Relaxed structures from a DFT study of N on O's site in TiO2 (I41/amd)

They can include metastable forms, forms that only their symmetry keeps from distorting, and reference structures, such as a clean host or a free molecule. Many lattices were held, and may come from another functional. Learned potentials proposed many of the starting structures, and made any amorphous part.

A supercell with the defect (1 N, 107 O and 54 Ti atoms, charge +2, net moment 1 μB), relaxed in HSE06:
162
Lattice="-3.7775 7.5551 9.5809 -7.5551 3.7775 -9.5809 -13.2214 -1.8888 4.7904" pbc="T T T"
O -15.116 2.837 -6.409
O -11.349 2.857 -6.388
O -7.553 2.761 -6.296
Ti -13.244 2.836 -5.977
Ti -9.507 2.843 -5.951
Ti -5.609 2.836 -5.932
O -13.228 4.728 -5.576
O -9.422 4.724 -5.569
O -17.036 2.825 -4.021
O -13.24 2.833 -4.019
O -9.46 2.841 -3.991
O -5.641 2.831 -3.987
O -9.449 6.61 -4.007
Ti -17.018 4.712 -3.6
Ti -13.247 4.73 -3.607
Ti -9.43 4.746 -3.578
O -15.13 4.722 -3.188
O -11.34 4.695 -3.189
O -7.553 4.722 -3.175
O -1.893 1.023 -1.684
O -13.228 0.931 -1.624
O -9.44 0.945 -1.617
O -5.658 0.937 -1.61
O -16.991 0.972 -1.608
O -17.016 4.726 -1.628
O -13.236 4.697 -1.633
O -9.446 4.689 -1.623
O -5.669 4.728 -1.609
O -20.776 4.772 -1.597
O -13.186 8.551 -1.594
O -9.481 8.551 -1.596
Ti -11.35 4.596 -1.259
Ti -11.34 0.907 -1.228
Ti -7.547 0.946 -1.189
Ti -15.099 0.965 -1.206
Ti -3.782 0.95 -1.2
Ti -18.889 4.713 -1.182
Ti -15.119 4.729 -1.212
Ti -7.557 4.715 -1.191
Ti -11.337 8.249 -1.224
O -18.903 2.83 -0.773
O -15.107 2.845 -0.788
O -11.346 2.798 -0.795
O -7.545 2.83 -0.778
O -3.785 2.833 -0.78
O -11.336 6.521 -0.848
O -18.884 6.611 -0.781
O -15.086 6.613 -0.785
O -7.587 6.612 -0.786
O -11.332 8.391 0.723
O -11.295 0.942 0.765
O -7.547 0.945 0.782
O -3.749 0.938 0.776
O -15.149 0.96 0.756
O -18.896 4.721 0.779
O -15.125 4.724 0.771
O -11.336 4.68 0.765
O -7.544 4.718 0.774
O -15.118 8.498 0.78
Ti -18.894 2.837 1.213
Ti -15.142 2.837 1.185
Ti -11.294 2.784 1.218
Ti -7.532 2.83 1.197
Ti -3.761 2.827 1.193
Ti -22.668 6.627 1.192
Ti -18.896 6.612 1.199
Ti -15.129 6.603 1.188
Ti -7.551 6.604 1.185
Ti -15.108 10.382 1.199
Ti -11.321 6.478 1.259
Ti -11.322 10.091 1.43
O -17.001 2.846 1.62
O -13.225 2.829 1.633
O -9.433 2.832 1.617
O -5.651 2.829 1.612
O -20.797 6.61 1.624
O -17.01 6.603 1.614
O -13.228 6.596 1.619
O -9.442 6.583 1.612
O -13.219 10.314 1.671
O -11.328 -0.872 3.104
O -15.112 2.848 3.178
O -11.328 2.836 3.171
O -7.544 2.838 3.174
O -3.759 2.834 3.164
O -18.903 6.614 3.175
O -15.122 6.612 3.173
O -11.33 6.594 3.162
O -7.553 6.596 3.168
Ti -13.231 -0.666 3.309
Ti -13.233 2.944 3.537
Ti -9.44 -0.939 3.587
Ti -17.003 2.836 3.603
Ti -9.426 2.837 3.6
Ti -5.659 2.832 3.59
Ti -1.889 2.816 3.601
Ti -20.792 6.615 3.596
Ti -17.022 6.614 3.591
Ti -9.413 6.602 3.604
Ti -5.66 6.604 3.574
Ti -13.261 6.652 3.568
O -9.433 0.944 4.008
O -17.008 4.723 4.013
O -9.427 4.715 4.019
O -5.657 4.721 4.012
O -13.223 4.754 4.023
O -20.802 8.506 4.008
O -17.004 8.499 4.004
O -13.248 8.502 4.015
O -9.419 8.483 4.024
O -13.223 1.028 4.11
O -13.22 -1.424 5.252
O -16.964 2.83 5.574
O -9.473 2.828 5.576
O -5.668 2.833 5.57
O -13.218 2.941 5.647
O -20.772 6.609 5.568
O -17.013 6.614 5.565
O -9.446 6.598 5.573
O -5.652 6.614 5.56
O -13.214 6.651 5.578
Ti -13.217 1.228 6.033
Ti -16.997 4.728 5.977
Ti -9.436 4.713 6
Ti -5.665 4.729 5.974
Ti -13.205 4.862 6.048
Ti -20.776 8.493 5.985
Ti -17.011 8.498 5.975
Ti -13.218 8.544 6.01
Ti -9.464 8.48 5.987
O -15.071 0.892 6.392
O -11.372 0.89 6.39
O -18.886 4.711 6.396
O -7.537 4.716 6.417
O -3.779 4.679 6.402
O -15.11 4.759 6.412
O -11.319 4.755 6.421
O -18.9 8.509 6.393
O -15.117 8.502 6.4
O -11.33 8.511 6.408
O -7.573 8.473 6.387
O -22.67 8.417 6.457
O -17.002 4.721 7.962
O -13.215 4.749 7.978
O -9.426 4.719 7.975
Ti -15.127 4.699 8.365
Ti -11.309 4.714 8.395
Ti -7.539 4.73 8.39
O -15.111 2.835 8.801
O -18.92 6.611 8.767
O -15.092 6.603 8.772
O -11.313 6.611 8.805
O -7.523 6.617 8.805
N -3.78 7.061 9.068
O -15.133 4.722 10.359
O -11.323 4.716 10.364
Ti -18.964 6.607 10.709
Ti -15.028 6.598 10.728
Ti -11.3 6.609 10.763
O -17.002 6.704 11.059
O -13.197 6.588 11.169
O -9.433 6.608 11.194
